Relaxed structures from a DFT study of the etch step (*Ge)(*Si)(*SiH)SiF + HF(g) → (*Ge)(*Si)SiF2 + *SiH2 (HF breaking the Si-Si dimer bond; Ge in place of one of the site's Si neighbours) on Si(100)-(2×1), with one H on each dimer atom

They can include metastable forms and reference structures, such as a clean host or a free molecule. Learned potentials proposed many of the starting structures, and made any amorphous part.

A slab (F2GeH24Si55), relaxed in r2SCAN+rVV10 with the first 32 atoms held:
82
Lattice="10.8715 0 0 0 10.8715 0 0 0 25" pbc="T T F"
H 0.806 0.806 6.005
H 6.239 0.804 6
H 1.912 1.912 6.005
H 7.35 1.914 6
H 3.524 3.524 6.005
H 8.957 3.522 6
H 4.63 4.63 6.005
H 10.068 4.632 6
H 0.804 6.239 6
H 6.242 6.242 6.005
H 7.348 7.348 6.005
H 1.914 7.35 6
H 3.522 8.957 6
H 8.959 8.959 6.005
H 4.632 10.068 6
H 10.066 10.066 6.005
Si 0 0 6.928
Si 5.436 0 6.928
Si 2.718 2.718 6.928
Si 8.154 2.718 6.928
Si 0 5.436 6.928
Si 5.436 5.436 6.928
Si 2.718 8.154 6.928
Si 8.154 8.154 6.928
Si 4.077 1.359 8.287
Si 9.513 1.359 8.287
Si 1.359 4.077 8.287
Si 6.795 4.077 8.287
Si 4.077 6.795 8.287
Si 9.513 6.795 8.287
Si 1.359 9.513 8.287
Si 6.795 9.513 8.287
Si 8.131 0.024 9.644
Si 5.461 2.695 9.645
Si 10.849 2.742 9.643
Si 8.172 5.413 9.642
Si 2.696 5.457 9.645
Si 0.024 8.132 9.641
Si 5.411 8.175 9.643
Si 2.74 10.849 9.643
Si 1.359 1.361 10.92
Si 4.081 4.077 10.921
Si 6.791 6.793 10.92
Si 9.514 9.513 10.916
Si 6.798 1.36 11.088
Si 9.508 4.077 11.078
Si 1.359 6.796 11.081
Si 4.077 9.512 11.081
Si 2.732 2.708 12.233
Si 5.443 5.426 12.245
Si 8.15 8.157 12.228
Si 0.003 10.869 12.234
Si 8.162 2.718 12.49
Si 10.844 5.459 12.468
Si 2.718 8.153 12.483
Si 5.439 10.865 12.482
Si 9.589 1.271 13.729
Si 4.006 1.423 13.723
Si 6.736 4.152 13.741
Si 4.169 6.738 13.73
Si 9.42 6.876 13.725
Si 6.87 9.432 13.72
Si 1.282 9.582 13.726
Ge 1.404 4.009 13.752
Si 2.222 0.488 14.95
Si 4.959 3.193 14.945
Si 3.277 4.915 14.911
Si 10.362 8.657 14.944
Si 8.656 10.357 14.943
Si 0.498 2.164 14.978
Si 7.649 5.946 14.969
Si 5.955 7.656 14.963
H 2.612 0.102 16.338
H 5.297 2.821 16.349
H 5.564 8.075 16.337
H 10.74 8.275 16.336
H 8.277 10.738 16.336
H 0.121 2.538 16.372
H 8.055 5.573 16.353
F 2.904 5.319 16.461
H 4.388 5.494 17.382
F 5.311 5.516 17.512

A slab (F2GeH24Si55), relaxed in r2SCAN+rVV10 with the first 32 atoms held:
82
Lattice="10.8715 0 0 0 10.8715 0 0 0 25" pbc="T T F"
H 0.806 0.806 6.005
H 6.239 0.804 6
H 1.912 1.912 6.005
H 7.35 1.914 6
H 3.524 3.524 6.005
H 8.957 3.522 6
H 4.63 4.63 6.005
H 10.068 4.632 6
H 0.804 6.239 6
H 6.242 6.242 6.005
H 7.348 7.348 6.005
H 1.914 7.35 6
H 3.522 8.957 6
H 8.959 8.959 6.005
H 4.632 10.068 6
H 10.066 10.066 6.005
Si 0 0 6.928
Si 5.436 0 6.928
Si 2.718 2.718 6.928
Si 8.154 2.718 6.928
Si 0 5.436 6.928
Si 5.436 5.436 6.928
Si 2.718 8.154 6.928
Si 8.154 8.154 6.928
Si 4.077 1.359 8.287
Si 9.513 1.359 8.287
Si 1.359 4.077 8.287
Si 6.795 4.077 8.287
Si 4.077 6.795 8.287
Si 9.513 6.795 8.287
Si 1.359 9.513 8.287
Si 6.795 9.513 8.287
Si 8.132 0.023 9.644
Si 5.462 2.692 9.643
Si 10.851 2.741 9.645
Si 8.174 5.413 9.64
Si 2.695 5.458 9.644
Si 0.022 8.133 9.642
Si 5.41 8.178 9.644
Si 2.739 10.851 9.644
Si 1.359 1.358 10.925
Si 4.079 4.073 10.916
Si 6.793 6.795 10.916
Si 9.516 9.515 10.92
Si 6.796 1.356 11.087
Si 9.508 4.077 11.077
Si 1.36 6.8 11.08
Si 4.072 9.514 11.084
Si 2.734 2.708 12.235
Si 5.443 5.425 12.232
Si 8.149 8.159 12.229
Si 0.009 10.863 12.244
Si 8.164 2.713 12.484
Si 10.847 5.46 12.465
Si 2.713 8.158 12.487
Si 5.434 10.867 12.487
Si 9.59 1.272 13.729
Si 4 1.423 13.735
Si 6.733 4.147 13.724
Si 4.172 6.738 13.71
Si 9.429 6.883 13.722
Si 6.868 9.434 13.725
Si 1.283 9.58 13.748
Ge 1.406 4.011 13.751
Si 4.958 3.202 14.945
Si 3.281 4.927 14.902
Si 7.653 5.941 14.943
Si 5.954 7.644 14.949
Si 8.653 10.36 14.944
Si 2.219 0.488 14.967
Si 0.498 2.168 14.978
Si 10.356 8.661 14.958
H 8.036 5.562 16.335
H 5.573 8.015 16.342
H 8.27 10.745 16.335
H 2.609 0.12 16.357
H 0.115 2.55 16.369
H 5.312 2.855 16.353
F 2.887 5.401 16.43
F 2.629 8.019 16.386
H 10.699 8.275 16.355
H 2.685 7.104 16.57
